Relaxed point defects in Ga2SbAs (P-4m2)

Each is one defect in a periodic cell, named by the atoms that it adds and removes. Nearby atoms may have rearranged, and its site needn't be the most stable one. Unless it was free, the lattice is the bulk crystal's, which may come from another functional.

As in place of one Ga atom (As25Ga47Sb24), relaxed in r2SCAN+rVV10:
96
Lattice="0 8.3137 11.7597 8.3137 -12.4706 0 8.3137 12.4706 0" pbc="T T T"
Sb 8.299 -4.186 0.011
Sb 4.163 0.011 0.004
Sb 8.294 -0.001 0.005
Sb 4.177 4.155 0.001
Sb 8.295 8.349 0.007
Ga 8.305 -6.272 1.585
Ga 4.156 -2.08 1.561
Ga 8.308 -2.092 1.569
Ga 12.46 -2.079 1.566
Ga 4.297 2.083 1.574
Ga 8.312 2.085 1.56
Ga 12.317 2.079 1.565
Ga 4.156 6.236 1.566
Ga 12.452 6.236 1.564
Ga 8.303 6.253 1.57
Ga 8.314 10.421 1.6
As 8.293 -10.405 1.668
As 6.215 -6.249 2.937
As 10.394 -6.246 2.94
As 6.225 -2.087 2.939
As 10.382 -2.089 2.943
As 6.227 6.23 2.944
As 10.378 6.236 2.943
As 6.215 10.398 2.946
As 10.401 10.408 2.949
As 2.317 2.094 2.986
As 6.3 2.072 2.961
As 10.313 2.07 2.957
As 14.281 2.072 2.997
Ga 6.222 -4.169 4.302
Ga 10.384 -4.17 4.307
Ga 2.131 0.023 4.308
Ga 6.241 -0.014 4.31
Ga 10.377 -0.015 4.311
Ga 14.498 0.001 4.31
Ga 14.486 4.146 4.308
Ga 2.121 4.152 4.309
Ga 6.231 4.154 4.314
Ga 10.363 4.156 4.307
Ga 6.22 8.309 4.302
Ga 10.378 8.315 4.305
Sb 8.303 -8.318 5.828
Sb 8.312 12.498 5.828
Sb 8.299 -4.16 5.878
Sb 4.173 -0.004 5.909
Sb 8.308 -0.007 5.898
Sb 12.448 -0.002 5.899
Sb 4.162 4.172 5.907
Sb 8.297 4.154 5.899
Sb 12.435 4.164 5.89
Sb 4.147 8.306 5.884
Sb 8.295 8.314 5.878
Sb 12.455 8.308 5.877
Ga 8.3 -6.249 7.43
Ga 4.154 10.385 7.449
Ga 8.31 10.416 7.406
Ga 12.466 10.382 7.448
Ga 8.31 14.562 7.415
Ga 8.308 -2.089 7.456
Ga 4.152 2.086 7.457
Ga 8.306 2.071 7.468
Ga 12.468 2.082 7.454
Ga 4.158 6.244 7.47
Ga 8.298 6.237 7.453
Ga 12.448 6.234 7.458
As 6.223 -2.092 8.816
As 10.389 -2.091 8.821
As 6.221 2.075 8.838
As 10.39 2.063 8.832
As 2.065 6.239 8.817
As 6.236 6.237 8.833
As 10.37 6.232 8.826
As 14.534 6.223 8.813
As 6.241 10.399 8.803
As 10.375 10.397 8.804
As 6.245 14.557 8.805
As 10.372 14.559 8.809
Ga 6.192 -0.026 10.18
Ga 10.416 -0.028 10.187
Ga 10.374 4.146 10.188
Ga 2.053 4.16 10.181
Ga 6.222 4.155 10.196
Ga 14.536 4.153 10.185
Ga 2.084 8.321 10.19
Ga 6.232 8.316 10.174
Ga 10.358 8.31 10.168
Ga 14.5 8.313 10.171
Ga 6.238 12.481 10.161
Ga 10.369 12.481 10.163
Sb 8.297 -0.01 11.719
Sb 16.594 8.305 11.717
Sb 4.133 4.154 11.755
Sb 12.454 4.158 11.757
Sb 12.428 8.315 11.756
Sb 8.3 12.485 11.756
Sb 12.431 12.469 11.757

As in place of one Ga atom (As25Ga47Sb24, charge +1, atomic moments summing to 0.6 μB), relaxed in r2SCAN+rVV10:
96
Lattice="0 8.3137 11.7597 8.3137 -12.4706 0 8.3137 12.4706 0" pbc="T T T"
Sb 4.153 -4.153 0.001
Sb 8.312 -4.182 0.01
Sb 12.47 -4.153 0.002
Sb 4.172 -0.002 0.004
Sb 8.312 -0.006 0.008
Sb 12.453 -0.003 0.005
Sb 4.18 4.168 0.005
Sb 8.313 4.168 0.005
Sb 12.45 4.168 0.006
Sb 8.311 8.34 0.01
Ga 4.25 2.082 1.549
As 8.315 -10.394 1.614
Ga 8.315 -6.243 1.612
Ga 4.166 -2.08 1.57
Ga 8.318 -2.089 1.574
Ga 12.47 -2.081 1.572
Ga 8.318 2.081 1.564
Ga 12.386 2.082 1.551
Ga 4.167 6.244 1.574
Ga 8.317 6.246 1.576
Ga 12.467 6.245 1.572
Ga 8.321 10.401 1.612
As 6.226 -6.233 2.949
As 10.406 -6.232 2.948
As 6.238 -2.083 2.943
As 10.396 -2.083 2.944
As 6.24 6.233 2.946
As 10.393 6.234 2.945
As 6.229 10.384 2.949
As 10.408 10.388 2.95
As 2.234 2.086 2.997
As 6.273 2.076 2.962
As 10.359 2.074 2.961
As 14.397 2.078 3.003
Ga 6.235 -4.154 4.314
Ga 10.392 -4.155 4.313
Ga 2.09 -0.023 4.322
Ga 6.242 -0.012 4.309
Ga 10.385 -0.012 4.31
Ga 14.542 -0.031 4.324
Ga 2.093 4.184 4.327
Ga 6.242 4.158 4.314
Ga 10.383 4.158 4.311
Ga 14.537 4.183 4.329
Ga 6.237 8.301 4.314
Ga 10.39 8.303 4.313
Sb 8.313 -4.159 5.886
Sb 4.167 0.009 5.889
Sb 8.312 0.003 5.892
Sb 12.461 0.007 5.886
Sb 0.001 4.159 5.881
Sb 4.166 4.161 5.896
Sb 8.313 4.158 5.897
Sb 12.457 4.161 5.891
Sb 4.156 8.312 5.882
Sb 8.313 8.313 5.887
Sb 12.468 8.313 5.883
Sb 8.316 12.484 5.88
Ga 8.316 -2.079 7.447
Ga 4.174 10.391 7.443
Ga 8.32 10.394 7.445
Ga 12.461 10.392 7.443
Ga 8.317 -6.231 7.456
Ga 4.16 2.082 7.46
Ga 8.317 2.077 7.461
Ga 12.477 2.081 7.457
Ga 4.166 6.244 7.462
Ga 8.316 6.236 7.458
Ga 12.468 6.241 7.459
Ga 8.319 14.557 7.453
As 6.23 -2.081 8.806
As 10.4 -2.08 8.806
As 6.24 2.071 8.834
As 10.394 2.068 8.833
As 2.079 6.24 8.829
As 6.243 6.229 8.831
As 10.389 6.228 8.83
As 14.551 6.235 8.826
As 6.244 10.393 8.82
As 10.392 10.392 8.823
As 6.243 14.555 8.822
As 10.392 14.554 8.824
Ga 6.194 -0.026 10.176
Ga 10.438 -0.026 10.176
Ga 6.236 4.149 10.193
Ga 10.39 4.148 10.193
Ga 2.074 4.159 10.191
Ga 14.551 4.158 10.192
Ga 2.116 8.333 10.174
Ga 6.247 8.309 10.18
Ga 10.381 8.306 10.182
Ga 14.507 8.329 10.169
Ga 6.249 12.474 10.176
Ga 10.381 12.472 10.179
Sb 8.312 0.025 11.724
Sb 16.621 8.288 11.721

One Sb vacancy (As12Ga24Sb11, charge +3), relaxed in r2SCAN+rVV10:
47
Lattice="-4.1569 -8.3137 -5.8799 4.1569 -8.3137 5.8799 -8.3137 4.1569 5.8799" pbc="T T T"
As -2.037 -10.386 -2.882
As -6.294 -6.238 -2.866
As -2.053 -6.227 -2.875
Ga -2.095 -12.504 -1.552
Ga -6.219 -8.316 -1.518
Ga -2.098 -8.311 -1.521
Ga -6.309 -4.121 -1.526
Ga -2.157 -4.12 -1.531
Sb -4.154 -12.456 0.005
Sb -4.157 -8.303 0.036
Sb -4.219 -4.167 0.038
Sb -8.413 -4.158 0.094
Ga -0.024 -10.436 1.535
Ga -0.035 -6.207 1.52
Ga -4.118 -10.387 1.565
Ga -8.309 -6.286 1.586
Ga -4.157 -6.239 1.602
Ga -4.178 -2.105 1.587
Ga -8.322 -2.027 1.582
Ga -0.019 -14.235 1.869
Ga 0 -2.365 1.85
As -6.244 -10.364 2.892
As -2.063 -10.401 2.949
As -6.239 -6.24 2.945
As -2.06 -6.23 2.934
As -6.253 -2.081 2.944
As -2.119 -2.059 2.987
Ga -5.961 -12.478 4.038
Ga 1.803 -8.314 4.005
Ga -6.153 -8.312 4.284
Ga -1.993 -8.31 4.274
Ga -6.243 -4.163 4.285
Ga -2.069 -4.186 4.314
Ga -6.207 -0.01 4.281
Sb -8.275 -8.389 5.805
Sb -4.165 -4.154 5.844
Sb -8.317 0.07 5.81
Sb -4.085 -8.319 5.857
Sb 0.091 -8.322 5.927
Sb -8.304 -4.166 5.871
Sb -4.167 -0.002 5.875
Ga -4.153 -6.226 7.372
Ga 0.023 -6.205 7.423
Ga -4.151 -2.096 7.391
As -6.225 -2.032 8.748
As -6.219 -6.289 8.752
As -2.097 -6.278 8.765

One Sb vacancy (As12Ga24Sb11, charge +1), loosely relaxed in r2SCAN+rVV10:
47
Lattice="-4.1569 -8.3137 -5.8799 4.1569 -8.3137 5.8799 -8.3137 4.1569 5.8799" pbc="T T T"
Ga -4.144 -6.865 -4.315
As -2.117 -10.344 -2.902
As -6.204 -6.289 -2.914
As -2.088 -6.265 -2.915
Ga -6.239 -4.182 -1.577
Ga -2.045 -12.458 -1.549
Ga -6.303 -8.31 -1.501
Ga -2.02 -8.302 -1.514
Ga -2.099 -4.176 -1.532
Sb 0.011 -12.803 0.043
Sb -4.134 -12.467 0.007
Sb -4.161 -8.298 0.007
Sb -8.37 -8.289 0.052
Sb 0.024 -8.309 0.079
Sb -8.342 -4.163 0.067
Sb -4.189 -4.159 0.051
Sb -0.042 -3.815 0.06
Ga -0.016 -10.545 1.529
Ga -0.031 -6.079 1.533
Ga -4.125 -10.38 1.55
Ga -4.197 -6.251 1.604
Ga -8.361 -6.244 1.647
Ga -4.169 -2.096 1.647
Ga -8.336 -2.047 1.606
Ga -0.012 -1.43 1.569
As -6.247 -10.36 2.906
As -2.06 -10.418 2.943
As -2.076 -6.209 2.934
As -6.268 -6.245 2.987
As -6.269 -2.06 2.988
As -2.067 -2.006 2.953
Ga 1.797 -8.333 4.011
Ga -5.956 -12.474 4.063
Ga -6.244 -8.322 4.347
Ga -2.001 -8.308 4.266
Ga -6.263 -4.156 4.321
Ga -2.027 -4.122 4.275
Ga -6.299 0.015 4.36
Sb -4.134 -4.141 5.827
Sb -4.1 -8.331 5.854
Sb 0.073 -8.332 5.933
Ga -4.129 -6.223 7.367
Ga -4.165 -2.097 7.407
Ga 0.07 -6.216 7.46
As -6.213 -6.317 8.75
As -2.078 -6.279 8.779
As -6.236 -2.024 8.774

One Sb vacancy (As12Ga24Sb11, charge -1), relaxed in r2SCAN+rVV10:
47
Lattice="-4.1569 -8.3137 -5.8799 4.1569 -8.3137 5.8799 -8.3137 4.1569 5.8799" pbc="T T T"
Ga -4.14 -6.85 -4.25
As -2.09 -10.356 -2.88
As -6.245 -6.26 -2.92
As -2.066 -6.264 -2.881
Ga -1.986 -12.484 -1.54
Ga -6.315 -8.295 -1.526
Ga -2.008 -8.314 -1.486
Ga -6.433 -4.176 -1.543
Ga -2.132 -4.158 -1.526
Sb -8.717 -4.164 -0.09
Sb -4.104 -12.481 0.013
Sb -4.178 -8.318 0.021
Sb -4.286 -4.148 0.028
Sb -0.049 -3.85 0.097
Ga -8.379 -2.108 1.515
Ga 0.045 -10.523 1.601
Ga -4.147 -10.406 1.591
Ga -8.393 -6.18 1.558
Ga -4.174 -6.238 1.595
Ga 0.057 -6.107 1.591
Ga -4.161 -2.026 1.563
Ga -0.012 -1.423 1.621
As -6.279 -10.412 2.914
As -6.283 -6.235 2.929
As -2.036 -6.219 2.935
As -6.291 -2.064 2.899
As -2.048 -10.418 2.959
As -2.096 -2.022 2.956
Ga -6.916 -12.498 4.229
Ga -6.224 -8.346 4.272
Ga -1.843 -8.313 4.292
Ga 2.784 -8.336 4.263
Ga -6.237 -4.143 4.279
Ga -2.024 -4.131 4.296
Ga -6.369 0.026 4.271
Sb -4.039 -8.358 5.771
Sb 0.391 -8.323 5.8
Sb -4.142 -4.142 5.846
Sb -4.263 0.052 5.854
Sb -8.228 -8.612 5.965
Sb -8.251 -4.16 5.966
Ga -4.163 -6.307 7.343
Ga 0.023 -6.284 7.431
Ga -4.158 -2.018 7.382
As -2.13 -6.255 8.749
As -6.164 -6.274 8.823
As -6.157 -2.067 8.831

One Sb vacancy (As12Ga24Sb11, charge -3), relaxed in r2SCAN+rVV10:
47
Lattice="-4.1569 -8.3137 -5.8799 4.1569 -8.3137 5.8799 -8.3137 4.1569 5.8799" pbc="T T T"
Ga -4.408 -6.904 -4.592
As -2.18 -6.279 -3.043
As -6.285 -6.244 -2.966
Ga -2.001 -12.387 -1.58
Ga -6.301 -8.316 -1.606
Ga -2.03 -8.275 -1.573
Ga -6.336 -4.162 -1.581
Ga -2.099 -4.171 -1.649
Sb -8.511 -4.178 -0.084
Sb -4.137 -12.474 -0.004
Sb -4.18 -8.344 -0.01
Sb -4.205 -4.16 -0.024
Sb -0.053 -3.93 0.029
Sb 0.033 -12.668 0.09
Sb 0.028 -8.295 0.05
Ga 0.284 -1.333 1.209
Ga -8.354 -2.144 1.548
Ga -4.129 -2.046 1.546
Ga 0.058 -10.453 1.639
Ga -4.238 -10.424 1.623
Ga -8.269 -6.19 1.563
Ga -4.142 -6.249 1.554
Ga 0.063 -6.109 1.587
As -1.962 -1.983 2.79
As -2.091 -10.379 2.942
As -10.343 -6.16 2.919
As -2.05 -6.196 2.931
As -6.239 -2.138 2.911
As -6.202 -6.291 2.958
As 2.108 -6.187 3.007
As -6.31 -10.553 3.072
As 2.113 -10.273 3.069
Ga -2.036 -4.051 4.234
Ga -6.245 -8.41 4.307
Ga -1.984 -8.286 4.321
Ga -6.213 -4.195 4.317
Ga -6.317 -0.06 4.289
Ga -6.898 -12.752 4.654
Ga 2.74 -8.069 4.687
Sb 0.186 -8.301 5.819
Sb -4.119 -8.338 5.863
Sb -4.115 -4.14 5.886
Sb -4.2 0.006 5.885
Ga -4.199 -6.268 7.461
Ga -0.07 -6.277 7.461
Ga -4.155 -2.044 7.488
As -2.139 -6.287 8.842

One Sb vacancy (As12Ga24Sb11, charge -2, atomic moments summing to 0.6 μB), relaxed in r2SCAN+rVV10:
47
Lattice="-4.1569 -8.3137 -5.8799 4.1569 -8.3137 5.8799 -8.3137 4.1569 5.8799" pbc="T T T"
Ga -4.184 -6.859 -4.32
As -2.075 -10.339 -2.923
As -6.255 -6.259 -2.94
As -2.083 -6.263 -2.931
Ga -2.007 -12.463 -1.579
Ga -6.368 -4.17 -1.559
Ga -2.111 -4.147 -1.576
Ga -6.306 -8.299 -1.546
Ga -2.016 -8.304 -1.524
Sb -8.603 -4.162 -0.097
Sb -4.114 -12.482 0
Sb -4.172 -8.326 0.007
Sb -4.237 -4.156 0.013
Sb 0.043 -8.309 0.068
Sb -0.043 -3.847 0.065
Ga -8.349 -2.122 1.523
Ga 0.04 -1.369 1.495
Ga 0.043 -10.514 1.596
Ga -4.187 -10.415 1.595
Ga -8.344 -6.172 1.554
Ga -4.156 -6.243 1.583
Ga 0.059 -6.095 1.585
Ga -4.16 -2.031 1.559
As -2.066 -10.408 2.938
As -6.252 -6.25 2.937
As -2.039 -6.216 2.934
As -6.269 -2.083 2.917
As -2.057 -2.006 2.905
As -6.285 -10.46 2.969
Ga -6.234 -8.367 4.277
Ga -1.913 -8.315 4.306
Ga -6.23 -4.161 4.296
Ga -2.03 -4.11 4.279
Ga -6.336 0.019 4.274
Ga -6.919 -12.549 4.428
Ga 2.742 -8.298 4.444
Sb -4.083 -8.345 5.809
Sb 0.281 -8.319 5.804
Sb -8.262 -8.596 5.944
Sb -4.134 -4.137 5.862
Sb -4.235 0.035 5.875
Ga -4.164 -6.287 7.393
Ga -0.014 -6.287 7.438
Ga -4.163 -2.03 7.432
As -6.192 -6.22 8.843
As -2.122 -6.239 8.793
As -6.19 -2.08 8.853

One Sb vacancy (As12Ga24Sb11, atomic moments summing to 0.5 μB), relaxed in r2SCAN+rVV10:
47
Lattice="-4.1569 -8.3137 -5.8799 4.1569 -8.3137 5.8799 -8.3137 4.1569 5.8799" pbc="T T T"
Ga -4.129 -6.868 -4.301
As -2.09 -10.351 -2.903
As -6.218 -6.279 -2.928
As -2.065 -6.272 -2.909
Ga -6.32 -4.184 -1.573
Ga -2.02 -12.463 -1.539
Ga -6.302 -8.305 -1.522
Ga -2.022 -8.314 -1.503
Ga -2.106 -4.184 -1.523
Sb -4.124 -12.471 0.012
Sb -4.171 -8.319 0.019
Sb -8.481 -4.171 -0.009
Sb -4.231 -4.155 0.033
Sb 0.043 -8.316 0.075
Sb -0.033 -3.845 0.078
Ga 0.014 -10.533 1.558
Ga -4.145 -10.4 1.587
Ga -8.346 -6.21 1.608
Ga -4.178 -6.246 1.592
Ga 0.008 -6.106 1.56
Ga -8.327 -2.092 1.568
Ga -4.164 -2.074 1.613
Ga 0.009 -1.427 1.566
As -6.251 -10.391 2.943
As -2.051 -10.421 2.943
As -2.056 -6.215 2.934
As -2.068 -2.013 2.941
As -6.256 -6.237 2.966
As -6.263 -2.069 2.958
Ga 2.079 -8.335 4.128
Ga -6.505 -12.486 4.304
Ga -6.234 -8.328 4.309
Ga -1.972 -8.314 4.267
Ga -6.234 -4.153 4.315
Ga -2.024 -4.124 4.281
Ga -6.312 0.009 4.326
Sb -4.085 -8.341 5.836
Sb -8.266 -8.63 5.94
Sb 0.13 -8.314 5.902
Sb -4.123 -4.141 5.852
Sb -4.218 0.035 5.904
Ga -4.103 -6.258 7.381
Ga -4.128 -2.058 7.413
Ga 0.03 -6.223 7.477
As -6.18 -6.316 8.777
As -2.091 -6.262 8.812
As -6.19 -2.033 8.794

One Ga vacancy (As12Ga23Sb12, charge -3), relaxed in r2SCAN+rVV10:
47
Lattice="-4.1569 -8.3137 -5.8799 4.1569 -8.3137 5.8799 -8.3137 4.1569 5.8799" pbc="T T T"
As -6.128 -6.246 -3.118
As -2.084 -10.382 -2.923
Ga -6.268 -8.227 -1.655
Ga -2.053 -8.216 -1.653
Ga -6.279 -4.253 -1.662
Ga -2.052 -4.263 -1.663
Ga -1.943 -12.438 -1.496
Sb -4.164 -4.161 -0.064
Sb -8.306 -8.309 0.007
Sb -4.166 -8.317 -0.048
Sb -0.011 -8.318 0.007
Sb -0.016 -4.154 0.003
Sb -8.32 -4.143 -0.024
Sb 0.002 -16.322 0.231
Sb 0.018 -12.764 0.213
Ga 0.006 -10.486 1.485
Ga -4.168 -6.233 1.531
Ga -4.138 -2.085 1.532
Ga 0.015 -1.985 1.488
Ga -4.179 -10.388 1.56
Ga -8.332 -6.206 1.569
Ga 0.036 -6.233 1.59
Ga -8.337 -2.087 1.613
As -10.512 -2.086 2.755
As -2.076 -10.409 2.915
As -6.237 -6.239 2.943
As -2.082 -6.235 2.929
As -6.207 -2.084 2.927
As -2.064 -2.067 2.922
As -6.242 -10.394 2.978
As 2.062 -10.404 2.953
As 2.093 -6.238 3.001
Ga -2.08 -8.334 4.291
Ga -6.239 -4.155 4.306
Ga -2.063 -4.14 4.296
Ga -6.244 -0.009 4.311
Ga -6.365 -12.491 4.391
Ga 2.21 -8.352 4.39
Ga -6.353 -8.297 4.372
Sb -4.166 -8.333 5.861
Sb 0.006 -8.297 5.865
Sb -4.147 -4.159 5.89
Sb 0.016 -4.17 5.878
Ga -4.181 -6.266 7.453
Ga 0.003 -6.238 7.517
Ga -4.159 -2.072 7.479
As -2.113 -6.235 8.838

One Ga vacancy (As12Ga23Sb12, charge -1), relaxed in r2SCAN+rVV10:
47
Lattice="-4.1569 -8.3137 -5.8799 4.1569 -8.3137 5.8799 -8.3137 4.1569 5.8799" pbc="T T T"
As -6.148 -6.222 -3.108
As -2.049 -10.363 -2.879
Ga -2.038 -12.525 -1.554
Ga -6.264 -8.188 -1.634
Ga -2.044 -8.202 -1.615
Ga -6.286 -4.278 -1.617
Ga -2.053 -4.264 -1.613
Sb -4.159 -8.298 -0.056
Sb -0.007 -8.428 0.014
Sb -8.305 -8.297 0.006
Sb -4.168 -4.171 -0.042
Sb -8.314 -4.123 0.025
Sb -0.01 -4.055 0.014
Sb 0.004 -16.156 0.079
Sb 0.017 -12.933 0.07
Ga -4.129 -10.388 1.503
Ga -4.185 -6.244 1.547
Ga -4.141 -2.084 1.532
Ga 0.004 -10.587 1.641
Ga -8.331 -6.216 1.574
Ga -0.016 -6.236 1.556
Ga 0.026 -1.894 1.639
Ga -8.316 -2.078 1.657
As -10.474 -2.075 2.794
As -6.194 -10.399 2.888
As -2.093 -6.239 2.92
As -6.196 -2.076 2.948
As -2.082 -2.019 2.943
As -2.099 -10.449 2.951
As 2.093 -10.423 2.993
As -6.257 -6.262 2.961
Ga -6.268 -12.419 4.335
Ga -6.253 -8.375 4.317
Ga -2.071 -8.328 4.285
Ga 2.101 -8.277 4.338
Ga -6.239 -4.165 4.303
Ga -2.052 -4.139 4.276
Ga -6.237 0.012 4.314
Sb -4.148 -8.347 5.884
Sb -0.014 -8.276 5.894
Sb -4.142 -4.161 5.865
Sb 0.007 -4.197 5.876
Ga -4.185 -6.247 7.44
Ga -4.15 -2.075 7.436
Ga -0.017 -6.225 7.559
As -6.258 -2.092 8.782
As -2.146 -6.207 8.855

One Ga vacancy (As12Ga23Sb12, charge -2, atomic moments summing to 0.5 μB), loosely relaxed in r2SCAN+rVV10:
47
Lattice="-4.1569 -8.3137 -5.8799 4.1569 -8.3137 5.8799 -8.3137 4.1569 5.8799" pbc="T T T"
As -6.149 -6.246 -3.097
As -2.071 -10.377 -2.911
Ga -6.265 -8.227 -1.638
Ga -2.051 -8.228 -1.625
Ga -6.278 -4.259 -1.64
Ga -2.054 -4.259 -1.634
Ga -2.016 -12.476 -1.531
Sb -0.006 -8.367 0.014
Sb -8.308 -8.302 0.004
Sb -4.164 -8.31 -0.046
Sb -4.166 -4.167 -0.048
Sb -8.31 -4.14 -0.001
Sb -0.011 -4.107 0.011
Sb 0.019 -12.792 0.097
Sb 0.007 -16.266 0.15
Ga -4.16 -10.387 1.536
Ga -4.177 -6.24 1.539
Ga -4.145 -2.088 1.534
Ga 0.003 -10.534 1.564
Ga -8.33 -6.214 1.571
Ga 0.011 -6.231 1.576
Ga -8.32 -2.082 1.628
Ga 0.012 -1.935 1.56
As -10.478 -2.092 2.79
As -6.224 -10.397 2.934
As -2.089 -10.423 2.932
As -2.089 -6.239 2.923
As -6.205 -2.085 2.942
As -2.078 -2.055 2.931
As 2.079 -10.411 2.97
As -6.246 -6.244 2.951
As 2.077 -6.242 2.953
Ga -6.28 -8.329 4.331
Ga -2.076 -8.329 4.286
Ga -6.237 -4.161 4.309
Ga -2.064 -4.146 4.287
Ga -6.241 -0.005 4.314
Ga -6.305 -12.459 4.359
Ga 2.149 -8.316 4.363
Sb -4.15 -8.334 5.874
Sb -0.008 -8.293 5.879
Sb -4.145 -4.159 5.881
Sb 0 -4.18 5.88
Ga -4.177 -6.254 7.448
Ga -0.009 -6.235 7.53
Ga -4.156 -2.072 7.454
As -2.123 -6.229 8.85

One Ga vacancy (As12Ga23Sb12, charge +1), relaxed in r2SCAN+rVV10:
47
Lattice="-4.1569 -8.3137 -5.8799 4.1569 -8.3137 5.8799 -8.3137 4.1569 5.8799" pbc="T T T"
Sb -4.181 -6.653 -4.422
As -6.322 -6.192 -2.855
As -2.03 -6.211 -2.863
Ga -2.016 -12.51 -1.539
Ga -6.249 -8.287 -1.531
Ga -2.066 -8.302 -1.501
Ga -6.443 -4.085 -1.501
Ga -2.199 -4.103 -1.542
Sb -8.735 -4.156 -0.085
Sb -4.104 -12.471 0.028
Sb -4.169 -8.317 0.041
Sb -4.292 -4.149 0.034
Sb -0.027 -4.138 -0.038
Ga -8.355 -6.2 1.5
Ga -8.351 -2.091 1.481
Ga -4.16 -2.019 1.519
Ga -4.154 -10.406 1.611
Ga -4.156 -6.232 1.6
Ga 0.057 -6.226 1.622
Ga 0.031 -10.385 1.663
Ga -0.005 -2.311 1.82
As -6.29 -10.419 2.916
As -6.277 -6.229 2.906
As -2.035 -6.216 2.946
As -6.275 -2.072 2.866
As -2.067 -10.369 2.979
As -10.348 -6.225 2.999
As -2.127 -2.051 2.986
Ga -6.92 -12.491 4.235
Ga -6.171 -8.34 4.228
Ga -6.219 -4.14 4.25
Ga -6.292 0.017 4.199
Ga -1.851 -8.283 4.316
Ga 2.794 -8.306 4.284
Ga -2.04 -4.167 4.344
Sb -4.043 -8.334 5.779
Sb 0.398 -8.3 5.8
Sb -4.232 0.038 5.809
Sb -8.212 -8.33 5.913
Sb -8.262 -4.167 5.898
Sb -4.165 -4.15 5.858
Ga -4.187 -6.301 7.355
Ga -0.022 -6.277 7.419
Ga -4.146 -2.016 7.364
As -2.152 -6.236 8.748
As -6.168 -6.224 8.845
As -6.136 -2.07 8.821

One Ga vacancy (As12Ga23Sb12, atomic moments summing to 0.5 μB), relaxed in r2SCAN+rVV10:
47
Lattice="-4.1569 -8.3137 -5.8799 4.1569 -8.3137 5.8799 -8.3137 4.1569 5.8799" pbc="T T T"
As -6.292 -6.225 -2.931
Ga -2.031 -12.477 -1.563
Ga -6.25 -8.277 -1.551
Ga -2.157 -4.133 -1.604
Ga -2.064 -8.256 -1.54
Ga -6.367 -4.128 -1.544
Sb -8.612 -4.156 -0.1
Sb -4.115 -12.476 0.022
Sb -4.163 -8.318 0.022
Sb -4.239 -4.158 0.01
Sb -0.026 -4.144 -0.033
Sb -0.109 -15.208 1.183
Ga -8.315 -6.187 1.504
Ga -8.33 -2.108 1.503
Ga -4.163 -2.032 1.515
Ga -4.165 -10.405 1.597
Ga -4.148 -6.235 1.584
Ga 0.056 -6.236 1.627
Ga 0.05 -10.412 1.688
Ga 0.024 -2.218 1.759
As -6.279 -10.423 2.935
As -6.252 -6.227 2.919
As -2.044 -6.224 2.944
As -10.389 -2.07 2.917
As -6.249 -2.075 2.885
As -2.077 -10.376 2.968
As -10.326 -6.193 2.983
As -2.111 -2.038 2.96
Ga -6.182 -8.34 4.237
Ga -6.277 0.018 4.222
Ga -1.942 -8.295 4.328
Ga -2.035 -4.158 4.323
Ga -6.213 -4.14 4.27
Ga -6.874 -12.46 4.386
Ga 2.731 -8.194 4.484
Sb -4.093 -8.318 5.829
Sb 0.254 -8.289 5.814
Sb -4.209 0.034 5.828
Sb -8.235 -8.393 5.899
Sb -8.276 -4.19 5.894
Sb -4.148 -4.141 5.865
Ga -4.191 -6.264 7.409
Ga -4.146 -2.02 7.394
Ga -0.062 -6.273 7.455
As -2.162 -6.203 8.813
As -6.155 -2.064 8.839
As -6.166 -6.152 8.916

One interstitial Ga atom (As12Ga25Sb12, charge +3), relaxed in r2SCAN+rVV10:
49
Lattice="-4.1569 -8.3137 -5.8799 4.1569 -8.3137 5.8799 -8.3137 4.1569 5.8799" pbc="T T T"
As -6.281 -6.294 -2.938
As -2.083 -10.513 -2.832
Ga -6.096 -4.202 -1.704
Ga -2.076 -12.719 -1.466
Ga -6.256 -8.337 -1.543
Ga -2.097 -4.122 -1.494
Ga -2.089 -8.422 -1.41
Sb -4.181 -4.179 0.042
Sb -8.203 -4.124 -0.023
Sb -4.212 -8.321 0.05
Ga -10.393 -4.327 1.499
Ga -0.081 -14.501 1.56
Ga -4.155 -10.406 1.589
Ga -0.043 -10.382 1.556
Ga -8.232 -6.284 1.633
Ga -4.146 -6.252 1.606
Ga -0.019 -6.233 1.605
Ga -4.154 -2.074 1.584
Ga -0.096 -2.132 1.628
Ga -8.227 -2.01 1.568
As -6.231 -10.351 2.948
As -2.086 -10.4 2.942
As -10.392 -2.202 2.915
As -2.077 -6.254 2.962
As -6.192 -6.21 3.001
As -6.207 -2.073 2.973
As -2.124 -2.094 2.997
Ga -6.226 -12.434 4.247
Ga 1.931 -8.455 4.188
Ga -6.188 -8.3 4.315
Ga -2.054 -8.33 4.306
Ga -2.084 -4.193 4.313
Ga -6.204 -4.132 4.331
Ga -6.233 0.011 4.293
Sb 4.055 -8.302 5.835
Sb -8.272 -8.29 5.87
Sb -4.118 -8.271 5.886
Sb -0.001 -8.325 5.907
Sb -0.021 -4.152 5.891
Sb -8.265 -4.135 5.907
Sb -4.139 -4.129 5.901
Sb -8.29 -0.012 5.889
Sb -4.188 0.007 5.897
Ga -4.139 -6.204 7.445
Ga -0.026 -6.223 7.439
Ga -4.141 -2.068 7.466
As -6.249 -6.347 8.749
As -2.083 -6.235 8.833
As -6.228 -2.185 8.806
